Relaxed surfaces of InTeTa8 (P4/mmm)

Miller indices refer to the conventional cell with roughly a = 3.4 Å, c = 35.2 Å. A slab's termination, or an adsorbate's site, needn't be the most stable one. Unless it was free, the lattice is the bulk crystal's, which may come from another functional.

A (001) slab (2 In, 16 Ta and 2 Te atoms), relaxed in r2SCAN+rVV10 with the first 15 atoms held:
20
Lattice="3.3749 0 0 0 3.3749 0 0 0 46.7503" pbc="T T F"
Ta 1.687 1.687 12.269
Ta 0 0 13.827
Ta 1.687 1.687 15.417
Ta 0 0 17.026
Ta 1.687 1.687 18.6
Ta 0 0 20.225
Ta 1.687 1.687 21.827
Ta 0 0 23.304
In 1.687 1.687 25.004
Ta 0 0 26.705
Ta 1.687 1.687 28.182
Ta 0 0 29.784
Ta 1.687 1.687 31.408
Ta 0 0 32.982
Ta 1.687 1.687 34.591
In 0 0 7.554
Te 0 0 10.694
Ta 0 0 36.183
Ta 1.687 1.687 37.718
Te 0 0 39.301

A (110) slab (10 In, 80 Ta and 10 Te atoms), relaxed in r2SCAN+rVV10:
100
Lattice="4.7728 0 0 0 35.1084 0 0 0 24.4457" pbc="T T F"
Te 2.386 4.054 6.557
Te 2.386 31.055 6.557
In 0 17.554 6.902
Ta 2.386 15.848 7.433
Ta 2.386 19.26 7.433
Ta 0 5.179 7.514
Ta 0 14.407 7.517
Ta 0 20.702 7.517
Ta 0 29.93 7.514
Ta 2.386 6.694 7.552
Ta 2.386 9.781 7.645
Ta 0 11.217 7.641
Ta 2.386 12.864 7.581
Ta 2.386 22.244 7.581
Ta 0 23.891 7.641
Ta 2.386 25.328 7.645
Ta 2.386 28.414 7.552
Ta 0 8.131 7.671
Ta 0 26.977 7.671
In 2.386 0 8.644
Te 0 3.278 9.634
Te 0 31.83 9.634
Ta 2.386 4.862 9.712
Ta 0 15.989 9.718
Ta 0 19.12 9.718
Ta 2.386 30.246 9.712
Ta 2.386 14.482 9.849
In 2.386 17.554 9.765
Ta 2.386 20.627 9.849
Ta 0 6.457 9.886
Ta 2.386 8.087 9.939
Ta 2.386 11.299 9.934
Ta 0 12.902 9.89
Ta 0 22.206 9.89
Ta 2.386 23.81 9.934
Ta 2.386 27.021 9.939
Ta 0 28.652 9.886
Ta 0 9.689 9.952
Ta 0 25.42 9.952
In 0 0 10.466
In 2.386 0 12.223
Te 2.386 3.303 12.223
Ta 0 4.781 12.223
Ta 2.386 6.359 12.223
Ta 0 7.984 12.223
Ta 2.386 9.667 12.223
Ta 0 11.301 12.223
Ta 2.386 12.944 12.223
Ta 0 14.535 12.223
Ta 2.386 15.976 12.223
In 0 17.554 12.223
Ta 2.386 19.133 12.223
Ta 0 20.573 12.223
Ta 2.386 22.165 12.223
Ta 0 23.807 12.223
Ta 2.386 25.441 12.223
Ta 0 27.125 12.223
Ta 2.386 28.749 12.223
Ta 0 30.328 12.223
Te 2.386 31.806 12.223
In 0 0 13.979
Ta 2.386 8.087 14.506
Ta 0 9.689 14.493
Ta 2.386 11.299 14.512
Ta 2.386 23.81 14.512
Ta 0 25.42 14.493
Ta 2.386 27.021 14.506
Ta 0 6.457 14.559
Ta 0 12.902 14.555
Ta 2.386 14.482 14.597
Ta 2.386 20.627 14.597
Ta 0 22.206 14.555
Ta 0 28.652 14.559
Ta 2.386 4.862 14.734
Ta 0 15.989 14.728
In 2.386 17.554 14.681
Ta 0 19.12 14.728
Ta 2.386 30.246 14.734
Te 0 3.278 14.811
Te 0 31.83 14.811
In 2.386 0 15.801
Ta 0 8.131 16.775
Ta 2.386 9.781 16.801
Ta 0 11.217 16.805
Ta 0 23.891 16.805
Ta 2.386 25.328 16.801
Ta 0 26.977 16.775
Ta 0 5.179 16.932
Ta 2.386 6.694 16.894
Ta 2.386 12.864 16.864
Ta 0 14.407 16.929
Ta 0 20.702 16.929
Ta 2.386 22.244 16.864
Ta 2.386 28.414 16.894
Ta 0 29.93 16.932
Ta 2.386 15.848 17.013
Ta 2.386 19.26 17.013
In 0 17.554 17.543
Te 2.386 4.054 17.889
Te 2.386 31.055 17.889

A (111) slab (10 In, 80 Ta and 10 Te atoms), relaxed in r2SCAN+rVV10 with the first 35 atoms held:
100
Lattice="4.7728 0 0 2.3864 35.1894 0 0 0 26.5836" pbc="T T F"
Ta 4.773 20.522 11.237
Ta 2.386 22.121 11.346
Ta 4.773 23.741 11.456
Ta 2.386 25.312 11.562
Ta 4.773 26.917 11.672
Ta 2.386 28.503 11.779
Ta 4.773 30.058 11.885
Te 2.386 31.615 11.991
In 2.386 34.866 12.212
Te 4.773 2.927 12.433
Ta 2.386 4.485 12.539
Ta 4.773 6.039 12.644
Ta 2.386 7.625 12.752
Ta 4.773 9.231 12.861
Ta 2.386 10.801 12.968
Ta 4.773 12.421 13.078
Ta 2.386 14.02 13.187
Ta 4.773 15.493 13.287
In 2.386 17.19 13.402
Ta 4.773 18.887 13.518
Ta 2.386 20.36 13.618
Ta 4.773 21.959 13.726
Ta 2.386 23.579 13.837
Ta 4.773 25.15 13.943
Ta 2.386 26.755 14.052
Ta 4.773 28.341 14.16
Ta 2.386 29.896 14.266
Te 4.773 31.453 14.372
In 4.773 34.704 14.593
Te 2.386 2.765 14.814
Ta 4.773 4.323 14.92
Ta 2.386 5.877 15.025
Ta 4.773 7.463 15.133
Ta 2.386 9.069 15.242
Ta 4.773 10.639 15.349
Te 4.773 4.048 6.839
Ta 2.386 5.118 7.852
Ta 4.773 6.631 7.979
Ta 2.386 8.066 8.185
In 2.386 17.567 8.159
Ta 4.773 9.716 8.278
Ta 2.386 11.164 8.385
Ta 4.773 12.821 8.459
Ta 2.386 14.366 8.52
Ta 4.773 15.825 8.566
Ta 4.773 19.242 8.789
Te 4.773 31.314 8.816
In 4.773 0.521 8.873
Ta 2.386 20.697 8.932
Ta 4.773 22.243 9.071
Ta 2.386 23.917 9.21
Ta 4.773 25.402 9.293
Ta 2.386 27.065 9.43
Ta 4.773 28.537 9.45
Ta 2.386 30.056 9.597
Te 2.386 3.112 9.859
Ta 4.773 4.691 10.033
Ta 2.386 6.26 10.297
Ta 4.773 7.865 10.448
In 4.773 34.76 10.503
Ta 2.386 9.445 10.566
Ta 4.773 11.04 10.662
Ta 2.386 12.641 10.747
Ta 4.773 14.229 10.841
Ta 2.386 15.763 10.828
In 4.773 17.373 11.016
Ta 2.386 18.999 11.045
Ta 2.386 12.273 15.429
Ta 4.773 13.869 15.54
Ta 2.386 15.39 15.754
In 4.773 17.012 15.785
Ta 2.386 18.617 15.975
Ta 4.773 20.15 15.962
Ta 2.386 21.737 16.056
Ta 4.773 23.337 16.139
Ta 2.386 24.93 16.238
In 2.386 34.58 16.33
Ta 4.773 26.513 16.353
Ta 2.386 28.117 16.511
Ta 4.773 29.678 16.763
Te 2.386 31.263 16.966
Ta 2.386 4.329 17.208
Ta 4.773 5.855 17.362
Ta 2.386 7.321 17.374
Ta 4.773 8.983 17.51
Ta 2.386 10.481 17.579
Ta 4.773 12.148 17.718
Ta 2.386 13.687 17.854
Te 4.773 3.082 17.977
Ta 4.773 15.141 18.003
Ta 4.773 18.555 18.238
Ta 2.386 20.014 18.284
Ta 4.773 21.555 18.345
Ta 2.386 23.212 18.422
Ta 4.773 24.655 18.523
In 2.386 16.812 18.643
Ta 2.386 26.302 18.62
Ta 4.773 27.739 18.822
Ta 2.386 29.247 18.968
Te 4.773 30.275 20.021

A (112) slab (10 In, 80 Ta and 10 Te atoms), relaxed in r2SCAN+rVV10 with the first 42 atoms held:
100
Lattice="4.7728 0 0 0 35.4313 0 0 0 28.2102" pbc="T T F"
In 0 17.073 11.74
In 0 34.788 11.74
Ta 2.386 18.758 11.97
Te 0 2.585 12.179
Ta 0 20.221 12.168
Ta 2.386 4.132 12.39
Ta 2.386 21.809 12.384
Ta 0 5.676 12.599
Ta 0 23.418 12.603
Ta 2.386 7.252 12.814
Ta 2.386 24.978 12.815
Ta 0 8.846 13.03
Ta 0 26.572 13.032
Ta 2.386 10.406 13.242
Ta 2.386 28.148 13.246
Ta 0 12.015 13.461
Ta 0 29.692 13.456
Ta 2.386 13.603 13.677
Te 2.386 31.239 13.666
Ta 0 15.066 13.876
In 2.386 16.751 14.105
In 2.386 34.467 14.105
Ta 0 18.436 14.334
Te 2.386 2.264 14.544
Ta 2.386 19.9 14.533
Ta 0 21.487 14.749
Ta 0 3.811 14.754
Ta 2.386 5.355 14.964
Ta 2.386 23.097 14.968
Ta 0 6.93 15.178
Ta 0 24.657 15.18
Ta 2.386 8.525 15.395
Ta 2.386 26.251 15.397
Ta 0 10.084 15.607
Ta 0 27.826 15.611
Ta 2.386 11.694 15.826
Ta 2.386 29.37 15.821
Ta 0 13.281 16.042
Te 0 30.917 16.031
Ta 2.386 14.745 16.241
In 0 16.43 16.47
In 0 34.145 16.47
Te 0 4.151 6.618
Ta 2.386 5.105 7.741
Ta 0 6.598 7.988
Ta 2.386 8.014 8.286
Ta 0 9.652 8.494
Ta 2.386 11.08 8.689
Ta 0 12.727 8.881
In 2.386 17.489 8.945
Ta 2.386 14.262 9.045
Ta 0 15.708 9.186
Te 2.386 2.965 9.609
Ta 0 19.108 9.655
Ta 0 4.52 9.92
Ta 2.386 20.539 9.897
Ta 0 22.087 10.126
In 2.386 35.194 10.204
Ta 2.386 6.065 10.269
Ta 2.386 23.746 10.372
Ta 0 7.652 10.535
Te 0 31.14 10.452
Ta 0 25.218 10.557
Ta 2.386 9.223 10.757
Ta 2.386 26.872 10.807
Ta 0 28.339 10.921
Ta 0 10.805 10.963
Ta 2.386 12.394 11.152
Ta 2.386 29.847 11.172
Ta 0 13.97 11.352
Ta 2.386 15.492 11.442
Ta 2.386 18.011 16.768
Ta 0 19.532 16.859
Ta 2.386 3.656 17.038
Ta 2.386 21.109 17.058
Ta 0 22.698 17.247
Ta 0 5.163 17.289
Ta 2.386 6.631 17.403
Ta 2.386 24.28 17.454
Ta 0 8.284 17.653
Ta 0 25.851 17.675
Te 0 2.362 17.759
Ta 2.386 9.756 17.838
Ta 2.386 27.438 17.941
In 2.386 33.74 18.006
Ta 0 11.415 18.084
Ta 2.386 12.963 18.314
Ta 0 28.982 18.29
Ta 0 14.394 18.555
Te 2.386 30.538 18.602
Ta 0 17.795 19.025
Ta 2.386 19.241 19.165
In 2.386 16.014 19.265
Ta 0 20.776 19.33
Ta 2.386 22.422 19.521
Ta 0 23.851 19.716
Ta 2.386 25.489 19.924
Ta 0 26.905 20.222
Ta 2.386 28.397 20.469
Te 0 29.352 21.592

A (113) slab (10 In, 80 Ta and 10 Te atoms), relaxed in r2SCAN+rVV10 with the first 57 atoms held:
100
Lattice="4.7728 0 0 2.3864 35.8309 0 0 0 29.9661" pbc="T T F"
Ta 2.386 12.04 11.69
Ta 4.773 25.017 11.9
Ta 4.773 13.61 12.01
Te 4.773 2.239 12.127
Ta 2.386 26.594 12.222
Ta 2.386 15.057 12.305
Ta 2.386 3.768 12.439
Ta 4.773 28.152 12.54
In 4.773 16.723 12.645
Ta 4.773 5.295 12.75
Ta 2.386 29.678 12.851
Ta 2.386 18.39 12.985
Ta 2.386 6.853 13.068
Te 4.773 31.208 13.163
Ta 4.773 19.837 13.28
Ta 4.773 8.43 13.389
Ta 2.386 21.407 13.6
Ta 2.386 9.972 13.703
In 4.773 34.4 13.814
Ta 4.773 22.998 13.924
Ta 4.773 11.563 14.028
Ta 2.386 24.54 14.239
Ta 2.386 13.133 14.348
Te 2.386 1.762 14.465
Ta 4.773 14.58 14.643
Ta 4.773 26.117 14.56
Ta 4.773 3.292 14.777
Ta 2.386 27.675 14.878
In 2.386 16.247 14.983
Ta 2.386 4.818 15.088
Ta 4.773 29.202 15.189
Ta 4.773 17.913 15.323
Ta 4.773 6.376 15.406
Te 2.386 30.731 15.501
Ta 2.386 19.36 15.618
Ta 2.386 7.953 15.727
Ta 4.773 20.93 15.938
Ta 4.773 9.495 16.042
In 2.386 33.924 16.152
Ta 2.386 22.521 16.263
Ta 2.386 11.086 16.366
Ta 4.773 24.064 16.577
Ta 4.773 12.656 16.686
Te 4.773 1.285 16.803
Ta 2.386 25.64 16.899
Ta 2.386 14.103 16.982
Ta 2.386 2.815 17.115
Ta 4.773 27.198 17.216
In 4.773 15.77 17.321
Ta 4.773 4.341 17.426
Ta 2.386 28.725 17.528
Ta 2.386 5.899 17.744
Ta 2.386 17.436 17.661
Te 4.773 30.254 17.839
Ta 4.773 18.883 17.956
Ta 4.773 7.476 18.066
Ta 2.386 20.453 18.276
Te 4.773 4.162 6.652
Ta 2.386 5.032 7.846
Ta 4.773 6.496 8.199
Ta 2.386 7.895 8.58
Ta 4.773 9.508 8.888
Ta 2.386 10.903 9.155
Ta 4.773 12.54 9.469
Te 2.386 2.785 9.575
Ta 2.386 14.072 9.764
In 2.386 17.281 9.942
Ta 4.773 4.311 10.001
Ta 4.773 15.495 10.004
Ta 2.386 5.822 10.442
In 4.773 35.267 10.401
Ta 4.773 18.9 10.698
Ta 4.773 7.387 10.814
Ta 2.386 20.314 11.04
Ta 2.386 8.938 11.137
Ta 4.773 10.494 11.439
Ta 4.773 21.837 11.358
Ta 2.386 23.511 11.703
In 2.386 34.829 12.182
In 4.773 33.54 17.798
Ta 2.386 8.983 18.262
Ta 4.773 21.998 18.526
Ta 4.773 10.656 18.608
Ta 2.386 23.55 18.827
Ta 2.386 12.178 18.926
Ta 4.773 25.103 19.153
Ta 4.773 13.594 19.267
Ta 2.386 26.663 19.534
In 2.386 15.212 20.024
Ta 4.773 16.996 19.961
Ta 4.773 28.147 19.971
Ta 2.386 18.42 20.203
Te 2.386 29.653 20.425
Ta 4.773 19.947 20.498
Ta 2.386 21.585 20.813
Ta 4.773 22.974 21.079
Ta 2.386 24.576 21.392
Ta 4.773 25.98 21.769
Ta 2.386 27.428 22.153
Te 4.773 28.273 23.371

A (102) slab (8 In, 64 Ta and 8 Te atoms), relaxed in r2SCAN+rVV10 with the first 39 atoms held:
80
Lattice="3.3749 0 0 0 35.7514 0 0 0 29.6513" pbc="T T F"
Ta 1.687 26.334 11.664
Ta 0 18.271 11.833
Ta 1.687 9.994 11.959
Te 0 1.925 12.127
Ta 1.687 29.426 12.259
Ta 0 21.295 12.414
Ta 1.687 13.162 12.569
Ta 0 4.988 12.715
Ta 0 24.436 13.018
In 1.687 16.283 13.169
Ta 0 8.13 13.319
Ta 0 27.577 13.622
Ta 1.687 19.403 13.768
Ta 0 11.27 13.923
Ta 1.687 3.14 14.078
Te 0 30.64 14.211
Ta 1.687 22.572 14.378
Ta 0 14.294 14.505
Ta 1.687 6.231 14.673
In 0 33.84 14.826
Ta 1.687 25.697 14.979
Ta 0 17.634 15.147
Ta 1.687 9.357 15.274
Te 0 1.288 15.441
Ta 1.687 28.789 15.573
Ta 0 20.658 15.728
Ta 1.687 12.525 15.883
Ta 0 4.351 16.03
Ta 0 23.799 16.332
In 1.687 15.646 16.483
Ta 0 7.493 16.634
Ta 0 26.94 16.936
Ta 1.687 18.766 17.083
Ta 0 10.633 17.237
Ta 1.687 2.502 17.393
Te 0 30.003 17.525
Ta 1.687 21.934 17.692
Ta 0 13.657 17.819
Ta 1.687 5.594 17.987
Ta 1.687 5.021 7.546
Ta 1.687 7.613 8.157
Te 0 2.895 8.506
Ta 0 19.128 8.716
Ta 1.687 10.581 8.887
In 0 35.34 9.139
Ta 0 21.972 9.291
Ta 0 5.746 9.485
Ta 1.687 13.698 9.484
In 1.687 16.896 9.493
Ta 0 24.985 9.888
Ta 0 8.774 10.059
Ta 1.687 20.1 10.521
Ta 0 28.097 10.538
Te 0 30.95 10.52
Ta 0 11.906 10.643
Ta 1.687 3.776 10.722
Ta 0 15.038 11.12
Ta 1.687 23.203 11.103
Ta 1.687 6.887 11.424
In 0 34.233 11.93
In 0 33.51 17.839
Ta 1.687 25.041 18.227
Ta 1.687 8.726 18.55
Ta 0 16.889 18.532
Ta 1.687 28.15 18.932
Ta 0 20.02 19.008
Te 0 0.984 19.138
Ta 0 3.829 19.113
Ta 1.687 11.829 19.131
Ta 0 23.147 19.587
Ta 0 6.943 19.761
In 1.687 15.029 20.159
Ta 1.687 18.229 20.167
Ta 0 26.173 20.171
Ta 0 9.958 20.362
Ta 1.687 21.344 20.77
Ta 0 12.798 20.939
Te 0 28.981 21.162
Ta 1.687 24.292 21.492
Ta 1.687 26.864 22.129

A (100) slab (8 In, 64 Ta and 8 Te atoms), relaxed in r2SCAN+rVV10 with the first 40 atoms held:
80
Lattice="3.3749 0 0 0 35.1084 0 0 0 26.7121" pbc="T T F"
In 0 0 10.825
Te 0 3.258 10.825
Ta 0 6.377 10.825
Ta 0 9.576 10.825
Ta 0 12.775 10.825
Ta 0 15.854 10.825
Ta 0 19.255 10.825
Ta 0 22.334 10.825
Ta 0 25.532 10.825
Ta 0 28.731 10.825
Te 0 31.85 10.825
Ta 1.687 4.819 12.512
Ta 1.687 7.967 12.512
Ta 1.687 11.15 12.512
Ta 1.687 14.377 12.512
In 1.687 17.554 12.512
Ta 1.687 20.732 12.512
Ta 1.687 23.958 12.512
Ta 1.687 27.141 12.512
Ta 1.687 30.289 12.512
In 0 0 14.2
Te 0 3.258 14.2
Ta 0 6.377 14.2
Ta 0 9.576 14.2
Ta 0 12.775 14.2
Ta 0 15.854 14.2
Ta 0 19.255 14.2
Ta 0 22.334 14.2
Ta 0 25.532 14.2
Ta 0 28.731 14.2
Te 0 31.85 14.2
Ta 1.687 4.819 15.887
Ta 1.687 7.967 15.887
Ta 1.687 11.15 15.887
Ta 1.687 14.377 15.887
In 1.687 17.554 15.887
Ta 1.687 20.732 15.887
Ta 1.687 23.958 15.887
Ta 1.687 27.141 15.887
Ta 1.687 30.289 15.887
Te 0 3.701 7.032
Te 0 31.408 7.032
Ta 0 15.743 7.426
Ta 0 19.365 7.426
Ta 0 12.869 7.62
Ta 0 22.239 7.62
Ta 0 6.479 7.725
Ta 0 9.69 7.713
Ta 0 25.419 7.713
Ta 0 28.63 7.725
In 0 0 7.777
Ta 1.687 4.775 9.038
In 1.687 17.554 9.009
Ta 1.687 30.333 9.038
Ta 1.687 14.436 9.127
Ta 1.687 20.673 9.127
Ta 1.687 8.019 9.184
Ta 1.687 11.227 9.17
Ta 1.687 23.881 9.17
Ta 1.687 27.089 9.184
In 0 0 17.22
Ta 0 6.476 17.531
Ta 0 9.579 17.543
Ta 0 12.765 17.542
Ta 0 22.343 17.542
Ta 0 25.529 17.543
Ta 0 28.633 17.531
Ta 0 15.882 17.659
Ta 0 19.227 17.659
Te 0 3.489 17.895
Te 0 31.62 17.895
Ta 1.687 11.137 19.016
Ta 1.687 14.3 19.041
Ta 1.687 20.808 19.041
Ta 1.687 23.971 19.016
Ta 1.687 8.056 19.181
Ta 1.687 27.053 19.181
Ta 1.687 5.373 19.28
Ta 1.687 29.735 19.28
In 1.687 17.554 19.407

A (104) slab (8 In, 64 Ta and 8 Te atoms), relaxed in r2SCAN+rVV10 with the first 28 atoms held:
80
Lattice="3.3749 0 0 0 37.6143 0 0 0 27.3456" pbc="T T F"
Ta 0 29.24 11.461
Te 0 1.83 11.769
Ta 1.687 6.831 11.884
Ta 0 11.923 12.035
In 1.687 16.99 12.175
Ta 0 22.057 12.315
Ta 1.687 27.15 12.466
Te 0 32.151 12.581
Ta 0 4.741 12.889
Ta 1.687 9.802 13.027
Ta 0 14.797 13.14
Ta 1.687 19.956 13.315
Ta 0 25.042 13.463
Ta 1.687 30.088 13.596
In 0 35.192 13.75
Ta 1.687 2.681 13.905
Ta 0 7.727 14.037
Ta 1.687 12.813 14.185
Ta 0 17.972 14.36
Ta 1.687 22.968 14.473
Ta 0 28.028 14.611
Te 0 0.619 14.919
Ta 1.687 5.62 15.035
Ta 0 10.712 15.185
In 1.687 15.779 15.325
Ta 0 20.846 15.466
Ta 1.687 25.939 15.616
Te 0 30.94 15.731
Ta 1.687 5.479 7.779
Ta 0 10.212 8.004
Ta 1.687 15.039 8.039
In 0 37.481 8.291
Te 0 3.261 8.41
Ta 0 20.354 8.387
In 1.687 18.023 8.484
Ta 1.687 25.379 8.457
Ta 0 30.238 8.484
Ta 1.687 8.112 8.746
Ta 0 13.103 8.937
Te 0 33.076 8.89
Ta 0 23.284 9.171
Ta 1.687 28.288 9.373
Ta 0 6.002 9.777
Ta 1.687 10.99 9.931
Ta 0 16.019 9.893
Ta 1.687 21.222 10.22
Ta 1.687 31.299 10.327
Ta 0 26.2 10.364
Ta 1.687 3.872 10.719
Ta 0 8.923 10.869
Ta 1.687 14.04 11.021
Ta 0 19.125 11.009
In 0 36.143 10.976
Ta 1.687 24.147 11.297
Ta 0 3.55 16.038
Ta 1.687 8.628 16.202
Ta 0 13.646 16.491
Ta 1.687 18.724 16.481
Ta 0 23.839 16.627
In 0 34.4 16.684
Ta 1.687 28.891 16.78
Ta 0 6.58 17.138
Ta 1.687 1.509 17.167
Ta 1.687 11.551 17.28
Ta 0 16.744 17.608
Ta 1.687 21.767 17.566
Ta 0 26.756 17.73
Ta 1.687 4.503 18.133
Ta 0 9.491 18.331
Ta 0 19.657 18.564
Te 0 37.334 18.605
Ta 1.687 24.635 18.748
Ta 0 2.549 19.016
Ta 1.687 7.4 19.047
In 1.687 14.744 19.019
Ta 0 12.414 19.115
Te 0 29.423 19.11
Ta 1.687 17.723 19.463
Ta 0 22.541 19.496
Ta 1.687 27.217 19.75

A (103) slab (8 In, 64 Ta and 8 Te atoms), relaxed in r2SCAN+rVV10 with the first 50 atoms held:
80
Lattice="3.3749 0 0 0 36.5392 0 0 0 31.6857" pbc="T T F"
Te 0 1.26 11.882
Ta 1.687 19.452 11.859
Ta 0 14.298 12.129
Ta 1.687 9.311 12.447
Ta 0 27.606 12.454
Ta 0 4.257 12.746
Ta 1.687 22.553 12.753
Ta 0 17.566 13.071
Ta 1.687 12.411 13.341
Te 0 30.603 13.319
Ta 0 7.331 13.632
Ta 1.687 25.611 13.635
Ta 1.687 2.293 13.935
Ta 0 20.524 13.925
In 1.687 15.464 14.221
In 0 33.734 14.221
Ta 0 10.404 14.518
Ta 1.687 28.636 14.507
Ta 1.687 5.317 14.808
Ta 0 23.597 14.811
Te 0 0.325 15.124
Ta 1.687 18.517 15.102
Ta 0 13.362 15.372
Ta 1.687 8.376 15.69
Ta 0 26.671 15.697
Ta 0 3.322 15.989
Ta 1.687 21.617 15.996
Ta 0 16.631 16.314
Ta 1.687 11.476 16.584
Te 0 29.668 16.561
Ta 0 6.396 16.875
Ta 1.687 24.676 16.878
Ta 1.687 1.358 17.178
Ta 0 19.589 17.167
In 1.687 14.529 17.464
In 0 32.799 17.464
Ta 0 9.469 17.761
Ta 1.687 27.7 17.75
Ta 1.687 4.382 18.051
Ta 0 22.662 18.053
Ta 1.687 17.582 18.345
Te 0 35.929 18.367
Ta 0 12.427 18.614
Ta 1.687 7.441 18.932
Ta 0 25.736 18.94
Ta 0 2.387 19.231
Ta 1.687 20.682 19.239
Ta 0 15.695 19.557
Ta 1.687 10.541 19.827
Te 0 28.733 19.804
Ta 1.687 4.741 7.609
Te 0 2.54 8.377
Ta 1.687 7.274 8.439
In 0 35.762 8.639
Ta 1.687 10.154 9.422
Ta 0 5.3 9.601
Ta 0 18.602 10.003
Ta 1.687 13.19 10.316
Ta 0 8.26 10.442
Ta 1.687 3.229 10.663
In 1.687 16.327 10.673
Ta 0 21.435 10.874
Ta 0 11.307 11.303
In 0 34.663 11.447
Ta 1.687 6.265 11.634
Ta 0 24.511 11.781
Ta 0 5.485 19.903
Ta 1.687 23.729 20.05
Ta 0 18.684 20.382
Ta 0 8.559 20.813
In 1.687 13.665 21.013
Ta 1.687 26.761 21.046
Ta 0 21.725 21.233
Ta 1.687 16.804 21.37
Ta 0 11.389 21.684
Ta 0 24.675 22.095
Ta 1.687 19.833 22.271
Ta 1.687 22.682 23.244
Te 0 27.365 23.34
Ta 1.687 25.173 24.117
